Relaxed surfaces of Zr2TeO2 (I4/mmm)

Miller indices refer to the conventional cell with roughly a = 3.8 Å, c = 11.2 Å. A slab's termination, or an adsorbate's site, needn't be the most stable one. Unless it was free, the lattice is the bulk crystal's, which may come from another functional.

A (103) slab (12 O, 6 Te and 12 Zr atoms), relaxed in r2SCAN:
30
Lattice="3.7949 0 0 -1.8975 7.9152 0 0 0 29.5027" pbc="T T F"
O 1.897 1.815 7.625
Te 1.897 5.191 7.894
Zr 0 7.681 8.223
Zr 0 2.595 8.349
O 0 0.419 8.769
O 0 7.091 10.217
Zr 0 4.957 10.557
Te 1.897 2.421 10.795
Zr 1.897 7.894 11.014
O 1.897 5.692 11.38
O 0 4.361 12.717
Zr 0 2.264 13.307
Te 0 7.627 13.444
Zr 1.897 5.151 13.513
O 1.897 3.037 14.114
O 0 1.604 15.389
Zr 1.897 7.405 15.99
Te 0 4.93 16.059
Zr 1.897 2.377 16.196
O 1.897 0.281 16.786
O 1.897 6.865 18.123
Zr 1.897 4.663 18.488
Te 0 2.22 18.708
Zr 0 7.6 18.946
O 0 5.466 19.286
O 1.897 4.222 20.734
Zr 1.897 2.047 21.154
Zr 0 4.876 21.279
Te 1.897 7.366 21.608
O 0 2.827 21.878

A (001) slab (6 O, 3 Te and 6 Zr atoms), relaxed in r2SCAN with the first 5 atoms held:
15
Lattice="3.7949 0 0 0 3.7949 0 0 0 29.8667" pbc="T T F"
Te 1.897 1.897 13
Zr 0 0 14.632
O 1.897 0 15.75
O 0 1.897 15.75
Zr 1.897 1.897 16.867
Te 0 0 7.449
Zr 1.897 1.897 9.056
O 1.897 0 10.252
O 0 1.897 10.252
Zr 0 0 11.315
Te 0 0 18.575
Zr 1.897 1.897 20.101
O 1.897 0 21.351
O 0 1.897 21.351
Zr 0 0 22.209

A (105) slab (24 O, 12 Te and 24 Zr atoms), relaxed in r2SCAN:
60
Lattice="3.7949 0 0 0 21.9324 0 0 0 26.4195" pbc="T T F"
Te 0 0.167 7.338
O 0 11.127 8.05
O 1.897 4.444 8.115
Zr 0 13.102 8.172
O 0 15.358 8.226
Zr 1.897 2.347 8.276
O 1.897 13.577 8.691
O 0 2.889 9.043
Zr 0 5.091 9.044
Zr 1.897 15.859 9.022
Te 1.897 7.608 9.185
Te 0 18.552 9.266
Zr 0 10.162 9.747
Zr 1.897 21.089 9.816
O 1.897 1.324 10.062
O 1.897 10.674 10.571
O 0 21.611 10.782
Zr 1.897 12.909 10.888
Zr 0 1.915 11.024
Te 0 15.241 11.345
Te 1.897 4.364 11.379
Zr 0 6.875 11.722
O 0 9.081 11.721
Zr 1.897 17.803 11.706
O 1.897 20.015 11.696
Zr 1.897 9.618 12.615
O 1.897 7.419 12.711
O 0 18.384 12.744
Zr 0 20.526 12.651
Te 0 12.08 13.119
Te 1.897 1.12 13.301
O 0 5.78 13.708
O 1.897 16.748 13.676
Zr 0 3.581 13.804
Zr 1.897 14.605 13.768
O 1.897 4.118 14.698
Zr 1.897 6.325 14.698
O 0 15.117 14.723
Zr 0 17.329 14.714
Te 0 8.835 15.04
Te 1.897 19.891 15.074
Zr 1.897 11.285 15.396
Zr 0 0.29 15.531
O 1.897 13.521 15.637
O 0 2.526 15.848
O 0 11.876 16.357
Zr 0 14.043 16.604
Zr 1.897 3.038 16.672
Te 0 5.591 17.234
Te 1.897 16.58 17.153
Zr 1.897 8.108 17.376
O 1.897 10.311 17.376
Zr 0 19.273 17.398
O 0 21.555 17.729
Zr 0 10.853 18.143
Zr 1.897 0.098 18.248
O 1.897 19.774 18.193
O 0 8.756 18.304
O 1.897 2.072 18.37
Te 1.897 13.032 19.081

A (101) slab (16 O, 8 Te and 16 Zr atoms), relaxed in r2SCAN:
40
Lattice="3.7949 0 0 0 11.6358 0 0 0 29.3497" pbc="T T F"
Te 0 11.502 7.511
O 1.897 2.904 8.325
O 0 8.36 8.498
Zr 0 3.533 8.829
Zr 1.897 9.473 8.818
Zr 1.897 0.826 9.699
Zr 0 6.825 9.836
O 0 1.951 10.188
O 1.897 7.658 10.177
Te 1.897 4.546 11.103
Te 0 10.353 11.107
O 1.897 1.293 11.944
O 0 7.161 11.999
Zr 0 2.38 12.298
Zr 1.897 8.234 12.372
Zr 0 5.499 13.415
Zr 1.897 11.332 13.41
O 0 0.766 13.784
O 1.897 6.559 13.794
Te 1.897 3.341 14.671
Te 0 9.162 14.678
O 1.897 0.101 15.565
O 0 5.944 15.556
Zr 0 1.171 15.94
Zr 1.897 7.004 15.935
Zr 0 4.269 16.978
Zr 1.897 10.123 17.051
O 1.897 5.342 17.351
O 0 11.21 17.406
Te 1.897 2.149 18.243
Te 0 7.956 18.247
O 0 4.845 19.172
O 1.897 10.552 19.162
Zr 1.897 5.678 19.513
Zr 0 0.041 19.65
Zr 0 3.03 20.532
Zr 1.897 8.97 20.52
O 1.897 4.143 20.852
O 0 9.599 21.024
Te 1.897 1.001 21.838

A (102) slab (28 O, 14 Te and 28 Zr atoms), relaxed in r2SCAN:
70
Lattice="7.5899 0 0 0 13.364 0 0 0 25.9323" pbc="T T F"
Te 1.895 5.314 7.444
O 1.895 2.062 7.69
O 5.691 2.263 7.677
Zr 0.022 3.12 8.309
Zr 3.768 3.114 8.307
Zr 1.894 0.283 8.679
Zr 5.694 0.377 8.662
Te 3.795 11.229 8.777
Te 7.588 11.232 8.772
O 0.001 1.063 9.143
O 3.792 1.054 9.131
O 3.805 7.934 9.111
O 7.576 7.937 9.114
Zr 1.896 8.753 9.645
Zr 5.691 8.744 9.667
Zr 0.038 5.929 9.901
Zr 3.754 5.93 9.899
O 5.692 6.682 10.475
O 1.895 6.778 10.612
O 1.896 0.145 10.74
O 5.694 0.119 10.735
Te 1.894 3.403 10.704
Te 5.696 3.404 10.681
Zr 3.811 1.056 11.382
Zr 7.573 1.06 11.395
Zr 1.899 11.467 11.5
Zr 5.691 11.48 11.508
O 0.006 5.657 12.123
O 3.787 5.666 12.108
Te 3.807 9.041 12.124
Te 7.578 9.041 12.12
O 3.796 12.354 12.182
O 7.588 12.352 12.181
Zr 5.695 6.586 12.701
Zr 1.893 6.598 12.773
Zr 3.8 3.75 13.159
Zr 7.587 3.762 13.231
Te 1.886 1.307 13.808
Te 5.704 1.307 13.812
O 1.905 4.681 13.824
O 5.686 4.691 13.81
O 1.896 11.357 13.75
O 5.694 11.36 13.751
Zr 0.001 12.231 14.424
Zr 3.794 12.245 14.432
Zr 5.709 9.287 14.537
Zr 1.881 9.291 14.55
Te 3.799 6.945 15.228
O 3.796 10.202 15.192
O 7.588 10.229 15.197
O 3.797 3.569 15.32
Te 7.587 6.943 15.252
O 0 3.665 15.457
Zr 1.939 4.417 16.034
Zr 5.654 4.419 16.031
Zr 0.002 1.604 16.266
Zr 3.796 1.594 16.287
O 1.887 2.413 16.821
O 5.706 2.41 16.819
O 1.9 9.293 16.801
O 5.691 9.284 16.789
Te 1.898 12.482 17.156
Te 5.694 12.479 17.161
Zr 7.588 9.97 17.27
Zr 3.798 10.065 17.254
Zr 1.924 7.233 17.625
Zr 5.671 7.227 17.623
O 3.797 8.285 18.243
O 0.002 8.085 18.255
Te 3.798 5.034 18.488
